Relaxed structures from a DFT study of the ligand transfer F* + SiHCl(CH3)2 → Cl* + SiHF(CH3)2, which hands Cl to a top Al atom (originally bonded to 5 F) on amorphous AlF3

They can include metastable forms and reference structures, such as a clean host or a free molecule. Learned potentials proposed many of the starting structures, and made any amorphous part.

A slab (Al26C2ClF78H7Si), relaxed in r2SCAN+rVV10 with the first 46 atoms held:
115
Lattice="11.8 0 0 0 11.8 0 0 0 27.5" pbc="T T F"
F 4.232 4.825 6
F 7.532 1.779 6.13
F 10.342 5.325 6.443
F 2.016 9.974 6.829
F 7.903 9.888 6.899
Al 4.697 4.267 7.444
F 6.122 3.341 7.53
Al 11.364 5.458 7.707
F 3.71 11.646 7.723
Al 7.35 1.844 7.753
F 1.009 4.67 7.779
F 11.747 7.155 7.963
F 8.115 0.281 8.149
F 3.412 3.431 8.271
Al 2.283 10.611 8.316
F 5.844 1.202 8.478
F 8.47 3.032 8.482
Al 7.776 10.323 8.475
F 5.192 5.487 8.572
F 8.336 5.902 8.649
F 10.634 9.55 8.709
F 6.002 10.549 8.81
F 1.229 0.101 8.916
F 10.462 4.67 9.047
F 7.917 8.578 9.028
F 1.334 9.37 9.172
Al 4.735 11.797 9.189
F 10.519 0.716 9.45
Al 11.653 8.364 9.37
F 3.644 1.397 9.634
Al 8.75 4.389 9.651
F 3.485 10.546 9.693
F 10.215 7.314 9.765
F 1.349 2.265 10.023
F 6.98 4.283 10.031
F 1.316 7.132 9.981
Al 8.42 7.184 9.966
Al 3.026 3.008 10.056
Al 0.193 0.911 10.196
F 8.186 10.702 10.195
F 4.612 3.821 10.345
F 2.213 4.594 10.252
F 6.625 6.798 10.317
F 7.722 1.379 10.414
Al 5.566 5.362 10.387
F 4.015 6.357 10.532
F 5.327 0.184 10.876
F 8.836 5.692 10.895
F 9.278 3.353 11.017
Al 2.312 6.213 11.143
F 11.453 8.989 11.116
F 0.512 11.391 11.331
Al 8.424 0.21 11.387
F 8.613 8.218 11.441
F 11.189 1.871 11.513
F 3.234 2.451 11.768
F 0.723 5.876 11.871
F 9.883 11.087 11.881
F 5.319 9.767 12.046
F 5.821 5.053 12.156
F 2.465 7.604 12.27
Al 11.388 10.179 12.432
F 3.047 5.166 12.516
F 7.113 11.575 12.495
F 3.44 11.67 12.55
F 8.94 1.438 12.62
Al 10.045 2.814 12.578
F 11.095 4.206 12.556
F 5.27 7.36 12.637
Al 5.29 11.481 12.595
F 10.196 6.672 12.764
F 7.612 6.554 12.906
F 1.343 1.689 13.009
F 1.11 9.517 13.073
Al 8.857 7.854 13.177
Al 3.154 1.527 13.297
F 4.985 1.291 13.411
Al 11.624 5.717 13.36
F 10.146 9.13 13.369
F 7.415 8.935 13.534
Al 6.048 6.067 13.643
Al 5.514 8.86 13.61
F 8.968 3.855 13.717
F 11.572 11.412 13.795
F 3.755 8.92 13.946
F 10.945 2.138 14.016
F 0.5 7.222 13.978
Al 2.061 8.226 13.99
F 3.221 3.123 14.152
F 1.19 4.748 14.154
F 5.524 10.595 14.192
Al 2.96 4.915 14.276
F 4.722 5.165 14.411
Al 0.527 1.046 14.474
F 2.805 6.652 14.613
F 2.389 0.73 14.733
F 7.115 5.145 14.753
F 10.664 5.317 14.8
F 8.897 7.011 14.828
F 5.882 7.519 14.815
Al 8.889 5.164 14.991
F 1.719 8.879 15.492
F 0.266 1.156 16.097
H 0.142 3.709 16.322
F 8.927 4.668 16.562
H 0.525 6.821 16.573
Cl 2.889 4.509 16.669
Si 0.822 4.486 17.365
C 0.314 6.254 17.481
H 11.037 6.293 17.667
H 0.827 6.751 18.306
H 1.262 2.551 18.803
C 0.926 3.575 18.965
H 11.727 3.535 19.409
H 1.594 4.066 19.673

A slab (Al26C2ClF78H7Si), relaxed in r2SCAN+rVV10 with the first 46 atoms held:
115
Lattice="11.8 0 0 0 11.8 0 0 0 27.5" pbc="T T F"
F 4.232 4.825 6
F 7.532 1.779 6.13
F 10.342 5.325 6.443
F 2.016 9.974 6.829
F 7.903 9.888 6.899
Al 4.697 4.267 7.444
F 6.122 3.341 7.53
Al 11.364 5.458 7.707
F 3.71 11.646 7.723
Al 7.35 1.844 7.753
F 1.009 4.67 7.779
F 11.747 7.155 7.963
F 8.115 0.281 8.149
F 3.412 3.431 8.271
Al 2.283 10.611 8.316
F 5.844 1.202 8.478
F 8.47 3.032 8.482
Al 7.776 10.323 8.475
F 5.192 5.487 8.572
F 8.336 5.902 8.649
F 10.634 9.55 8.709
F 6.002 10.549 8.81
F 1.229 0.101 8.916
F 10.462 4.67 9.047
F 7.917 8.578 9.028
F 1.334 9.37 9.172
Al 4.735 11.797 9.189
F 10.519 0.716 9.45
Al 11.653 8.364 9.37
F 3.644 1.397 9.634
Al 8.75 4.389 9.651
F 3.485 10.546 9.693
F 10.215 7.314 9.765
F 1.349 2.265 10.023
F 6.98 4.283 10.031
F 1.316 7.132 9.981
Al 8.42 7.184 9.966
Al 3.026 3.008 10.056
Al 0.193 0.911 10.196
F 8.186 10.702 10.195
F 4.612 3.821 10.345
F 2.213 4.594 10.252
F 6.625 6.798 10.317
F 7.722 1.379 10.414
Al 5.566 5.362 10.387
F 4.015 6.357 10.532
F 5.329 0.184 10.874
F 8.837 5.692 10.895
F 9.277 3.351 11.013
Al 2.31 6.211 11.142
F 11.456 8.993 11.118
F 0.514 11.394 11.335
Al 8.424 0.21 11.387
F 8.619 8.216 11.443
F 11.188 1.87 11.511
F 3.238 2.452 11.769
F 0.724 5.876 11.877
F 9.884 11.088 11.884
F 5.32 9.765 12.043
F 5.823 5.051 12.153
F 2.467 7.603 12.271
Al 11.388 10.183 12.437
F 3.049 5.165 12.515
F 7.112 11.571 12.494
F 3.44 11.67 12.542
F 8.935 1.439 12.617
Al 10.039 2.816 12.574
F 11.093 4.206 12.55
F 5.274 7.358 12.635
Al 5.29 11.479 12.592
F 10.2 6.664 12.774
F 7.613 6.555 12.903
F 1.345 1.716 13.015
F 1.109 9.518 13.082
Al 8.863 7.848 13.18
Al 3.154 1.524 13.296
F 4.986 1.286 13.412
Al 11.627 5.705 13.372
F 10.15 9.13 13.372
F 7.419 8.931 13.536
Al 6.053 6.064 13.639
Al 5.518 8.857 13.606
F 8.963 3.857 13.708
F 11.579 11.421 13.801
F 3.758 8.913 13.945
F 10.931 2.138 14.007
F 0.506 7.219 13.976
Al 2.06 8.223 13.983
F 1.193 4.731 14.146
F 3.238 3.116 14.164
F 5.524 10.59 14.19
Al 2.963 4.906 14.271
F 4.723 5.167 14.402
Al 0.524 1.069 14.474
F 2.808 6.646 14.62
F 2.386 0.715 14.721
F 7.116 5.144 14.746
F 10.671 5.29 14.814
F 8.903 7.002 14.829
F 5.88 7.52 14.816
Al 8.892 5.153 14.998
F 1.745 8.872 15.498
F 0.283 1.237 16.091
H 0.678 6.393 16.434
Cl 2.823 4.472 16.645
F 8.892 4.649 16.563
H 3.284 7.732 17.222
Si 1.573 6.012 17.536
C 2.727 7.341 18.073
H 0.105 4.28 18.47
H 2.146 8.172 18.482
H 3.419 6.986 18.838
C 0.69 5.105 18.88
H -0.001 5.788 19.381
H 1.381 4.712 19.626

A slab (Al26C2ClF78H7Si), relaxed in r2SCAN+rVV10 with the first 46 atoms held:
115
Lattice="11.8 0 0 0 11.8 0 0 0 27.5" pbc="T T F"
F 4.232 4.825 6
F 7.532 1.779 6.13
F 10.342 5.325 6.443
F 2.016 9.974 6.829
F 7.903 9.888 6.899
Al 4.697 4.267 7.444
F 6.122 3.341 7.53
Al 11.364 5.458 7.707
F 3.71 11.646 7.723
Al 7.35 1.844 7.753
F 1.009 4.67 7.779
F 11.747 7.155 7.963
F 8.115 0.281 8.149
F 3.412 3.431 8.271
Al 2.283 10.611 8.316
F 5.844 1.202 8.478
F 8.47 3.032 8.482
Al 7.776 10.323 8.475
F 5.192 5.487 8.572
F 8.336 5.902 8.649
F 10.634 9.55 8.709
F 6.002 10.549 8.81
F 1.229 0.101 8.916
F 10.462 4.67 9.047
F 7.917 8.578 9.028
F 1.334 9.37 9.172
Al 4.735 11.797 9.189
F 10.519 0.716 9.45
Al 11.653 8.364 9.37
F 3.644 1.397 9.634
Al 8.75 4.389 9.651
F 3.485 10.546 9.693
F 10.215 7.314 9.765
F 1.349 2.265 10.023
F 6.98 4.283 10.031
F 1.316 7.132 9.981
Al 8.42 7.184 9.966
Al 3.026 3.008 10.056
Al 0.193 0.911 10.196
F 8.186 10.702 10.195
F 4.612 3.821 10.345
F 2.213 4.594 10.252
F 6.625 6.798 10.317
F 7.722 1.379 10.414
Al 5.566 5.362 10.387
F 4.015 6.357 10.532
F 5.329 0.185 10.874
F 8.837 5.692 10.895
F 9.278 3.352 11.015
Al 2.31 6.21 11.142
F 11.455 8.992 11.117
F 0.514 11.393 11.333
Al 8.424 0.21 11.387
F 8.621 8.217 11.442
F 11.189 1.87 11.511
F 3.236 2.454 11.77
F 0.725 5.878 11.881
F 9.884 11.088 11.883
F 5.322 9.767 12.043
F 5.824 5.053 12.153
F 2.469 7.602 12.271
Al 11.388 10.182 12.434
F 3.047 5.164 12.515
F 7.112 11.573 12.494
F 3.441 11.67 12.543
F 8.936 1.439 12.617
Al 10.041 2.816 12.576
F 11.096 4.205 12.554
F 5.276 7.361 12.633
Al 5.29 11.481 12.592
F 10.201 6.664 12.775
F 7.615 6.558 12.901
F 1.345 1.709 13.014
F 1.111 9.517 13.075
Al 8.864 7.849 13.179
Al 3.154 1.524 13.297
F 4.985 1.288 13.412
Al 11.627 5.705 13.375
F 10.152 9.128 13.371
F 7.422 8.935 13.534
Al 6.055 6.067 13.637
Al 5.521 8.859 13.606
F 8.968 3.858 13.712
F 11.579 11.416 13.797
F 3.76 8.913 13.943
F 10.934 2.136 14.008
F 0.504 7.22 13.983
Al 2.065 8.228 13.979
F 3.23 3.118 14.167
F 1.192 4.735 14.155
F 5.525 10.592 14.19
Al 2.963 4.909 14.273
F 4.722 5.174 14.398
Al 0.524 1.061 14.474
F 2.799 6.646 14.621
F 2.389 0.72 14.724
F 7.117 5.145 14.742
F 10.673 5.297 14.82
F 8.903 7.005 14.828
F 5.884 7.521 14.813
Al 8.893 5.156 15.001
F 1.739 8.88 15.49
F 0.278 1.208 16.092
H 0.447 6.944 16.393
Cl 2.849 4.458 16.645
F 8.883 4.659 16.567
H 3.351 7.237 17.252
C 0.608 6.655 17.429
H 11.754 5.819 17.686
Si 2.373 6.26 17.76
H 0.331 7.517 18.043
C 2.721 5.737 19.5
H 3.759 5.429 19.628
H 2.072 4.913 19.801
H 2.532 6.578 20.172
